Relaxed point defects in Ba3SiGe2Li3CuZnS12 (P1)

Each is one defect in a periodic cell, named by the atoms that it adds and removes. Nearby atoms may have rearranged, and its site needn't be the most stable one. Unless it was free, the lattice is the bulk crystal's, which may come from another functional.

P in place of one S atom (Ba9Cu3Ge6Li9PS35Si3Zn3, charge +1), loosely relaxed in r2SCAN:
69
Lattice="9.4082 5.3685 -0.0259 0.0825 -10.8797 -0.0217 -6.2381 0.0162 -15.6658" pbc="T T T"
S -1.629 -8.29 -14.775
S -4.849 -2.823 -14.753
S 1.595 -2.929 -14.638
Li 0.83 -5.188 -14.348
Li -5.412 -5.115 -14.312
Li -2.296 0.315 -14.32
S -4.375 -10.431 -13.108
S -1.315 -5.058 -13.114
S 1.796 0.379 -13.148
Ge -2.217 -7.082 -13.035
S -4.42 -6.862 -12.962
S 1.921 -6.838 -12.987
Ge 0.909 -1.636 -12.974
S -1.289 -1.438 -12.989
Ge 4.042 3.795 -13.046
Li 3.401 -3.386 -12.708
Li -2.343 -3.323 -11.854
Li 0.793 2.129 -11.883
S -1.359 -8.1 -11.213
S 4.853 2.786 -11.207
S 1.744 -2.634 -11.125
Ba 0.428 -5.534 -10.485
Ba -2.729 -0.065 -10.482
Ba 3.53 -0.061 -10.543
S -1.37 -2.932 -9.515
S 1.715 2.487 -9.527
Cu -2.197 -7.845 -9.092
Cu 3.941 3.012 -9.066
Cu 0.839 -2.368 -8.993
P 5.003 -2.508 -8.883
S 5.061 1.198 -7.959
S -1.151 -9.671 -7.921
S 1.884 -4.257 -7.85
Si 3.995 -4.184 -7.943
S 4.922 -6.071 -7.813
Si -2.185 -3.912 -7.825
S 1.745 -0.503 -7.758
Si 0.915 1.508 -7.829
S -1.35 -5.917 -7.733
S 4.774 -2.565 -6.635
Zn 3.855 -0.339 -6.578
Zn 0.806 -5.979 -6.53
Zn -2.281 -0.463 -6.514
S 1.418 -8.196 -6.145
S -1.808 -2.712 -6.122
Ba 1.264 -2.385 -5.074
Ba 4.447 2.975 -5.075
Ba -1.727 -7.833 -5.05
S 0.098 -5.261 -4.458
S 6.388 -5.294 -4.518
S 3.217 0.092 -4.436
S 2.741 -7.217 -2.712
Ge 7.741 -5.503 -2.674
S 5.852 -1.866 -2.661
S -0.511 -1.795 -2.659
S -0.4 -9.096 -2.588
Ge 1.465 -5.437 -2.648
S 2.692 -3.627 -2.64
Ge 4.606 -0.068 -2.621
S 5.819 1.742 -2.601
Li 4.733 -7.341 -1.432
Li 7.858 -1.964 -1.371
Li 1.512 -1.862 -1.404
S 0.112 -5.685 -0.902
S 6.37 -5.71 -0.941
S 3.222 -0.29 -0.899
Ba 1.533 -8.576 -0.199
Ba 4.521 -3.196 -0.125
Ba 7.662 2.252 -0.119

P in place of one S atom (Ba9Cu3Ge6Li9PS35Si3Zn3, atomic moments summing to 0.6 μB), loosely relaxed in r2SCAN:
69
Lattice="9.4082 5.3685 -0.0259 0.0825 -10.8797 -0.0217 -6.2381 0.0162 -15.6658" pbc="T T T"
S -1.642 -8.281 -14.777
S 1.465 -2.865 -14.779
S -4.84 -2.811 -14.76
Li 0.882 -5.14 -14.354
Li -5.425 -5.085 -14.339
Li -2.31 0.322 -14.332
S -1.264 -5.033 -13.127
S -4.462 0.437 -13.111
S 1.818 0.388 -13.148
Ge -2.182 -7.046 -13.037
S 1.916 -6.855 -13.009
S -4.385 -6.791 -13.008
Ge 0.923 -1.635 -13.038
S -1.283 -1.405 -12.995
Ge 4.037 3.788 -13.043
Li -2.319 -3.31 -11.864
Li 3.977 -3.324 -11.905
Li 0.791 2.125 -11.868
S -1.365 -8.052 -11.195
S 1.739 -2.64 -11.2
S 4.849 2.774 -11.204
Ba 0.484 -5.523 -10.495
Ba -2.693 -0.099 -10.495
Ba 3.542 -0.082 -10.532
P 4.969 -2.952 -9.563
S -1.358 -2.957 -9.54
S 1.747 2.483 -9.531
Cu -2.348 -7.763 -9.006
Cu 0.88 -2.398 -9.028
Cu 3.984 3.057 -9.033
S -1.155 -9.657 -7.945
S 1.921 -4.26 -7.902
S 5.053 1.166 -7.949
S 4.941 -5.989 -7.79
S -1.36 -5.934 -7.762
Si 4.09 -3.969 -7.829
Si -2.199 -3.918 -7.849
S 1.74 -0.515 -7.771
Si 0.922 1.505 -7.839
Zn 0.838 -5.944 -6.558
Zn -2.362 -0.478 -6.568
Zn 3.938 -0.538 -6.581
S 1.38 -8.186 -6.152
S -1.809 -2.719 -6.152
S 4.442 -2.774 -6.105
Ba -1.823 -7.844 -5.089
Ba 1.287 -2.423 -5.094
Ba 4.41 2.987 -5.095
S 0.089 -5.289 -4.466
S 6.405 -5.337 -4.51
S 3.208 0.137 -4.481
S 2.711 -7.244 -2.681
Ge 7.755 -5.5 -2.68
S -0.481 -1.783 -2.652
S 5.816 -1.832 -2.675
Ge 4.561 -0.037 -2.658
S -0.426 -9.064 -2.606
Ge 1.449 -5.455 -2.649
S 2.678 -3.651 -2.602
S 5.795 1.765 -2.608
Li 4.713 -7.327 -1.427
Li 1.522 -1.859 -1.403
Li 7.819 -1.913 -1.426
S 0.078 -5.672 -0.912
S 6.384 -5.716 -0.942
S 3.195 -0.252 -0.917
Ba 1.436 -8.573 -0.13
Ba 4.538 -3.166 -0.126
Ba 7.646 2.257 -0.131

P in place of one S atom (Ba9Cu3Ge6Li9PS35Si3Zn3, charge +2, atomic moments summing to 0.7 μB), loosely relaxed in r2SCAN:
69
Lattice="9.4082 5.3685 -0.0259 0.0825 -10.8797 -0.0217 -6.2381 0.0162 -15.6658" pbc="T T T"
S -4.854 -2.815 -14.756
S -1.628 -8.299 -14.737
S 1.6 -2.935 -14.631
Li 0.83 -5.193 -14.353
Li -5.422 -5.103 -14.315
Li -2.306 0.301 -14.319
S -4.378 -10.437 -13.091
S -1.314 -5.059 -13.106
S 1.782 0.386 -13.138
Ge 4.029 3.795 -13.052
Ge -2.25 -7.057 -13.041
S -4.445 -6.854 -12.962
S 1.907 -6.843 -12.98
Ge 0.913 -1.636 -12.979
S -1.285 -1.447 -12.989
Li 3.386 -3.402 -12.727
Li -2.348 -3.333 -11.864
Li 0.736 2.127 -11.889
S -1.453 -8.087 -11.177
S 4.848 2.775 -11.215
S 1.76 -2.629 -11.123
Ba 3.511 -0.041 -10.576
Ba 0.452 -5.511 -10.518
Ba -2.705 -0.11 -10.507
S -1.348 -2.941 -9.518
S 1.697 2.499 -9.536
Cu 3.931 3.022 -9.094
Cu -2.102 -7.746 -9.017
Cu 0.858 -2.348 -9.006
P 5.056 -2.529 -8.854
S 5.066 1.2 -7.993
S -1.152 -9.68 -7.913
Si 3.996 -4.223 -7.918
S 4.94 -6.086 -7.831
S 1.896 -4.243 -7.845
Si -2.186 -3.892 -7.828
S 1.744 -0.494 -7.753
Si 0.921 1.521 -7.83
S -1.34 -5.903 -7.707
S 4.799 -2.561 -6.68
Zn 3.853 -0.272 -6.586
Zn 0.836 -5.977 -6.489
Zn -2.268 -0.47 -6.478
S 1.431 -8.198 -6.14
S -1.814 -2.719 -6.112
Ba -1.693 -7.827 -4.99
Ba 1.244 -2.361 -5.03
Ba 4.453 2.976 -5.035
S 6.377 -5.278 -4.514
S 0.1 -5.245 -4.449
S 3.236 0.069 -4.443
S 2.734 -7.219 -2.709
Ge 7.727 -5.502 -2.66
S 5.856 -1.872 -2.656
S -0.536 -1.8 -2.661
S -0.394 -9.108 -2.576
Ge 1.469 -5.431 -2.637
S 2.695 -3.621 -2.646
Ge 4.626 -0.066 -2.613
S 5.835 1.741 -2.599
Li 4.727 -7.357 -1.413
Li 7.86 -1.965 -1.352
Li 1.502 -1.855 -1.401
S 0.11 -5.681 -0.901
S 6.352 -5.715 -0.938
S 3.225 -0.284 -0.91
Ba 1.529 -8.579 -0.198
Ba 4.516 -3.198 -0.131
Ba 7.66 2.249 -0.118
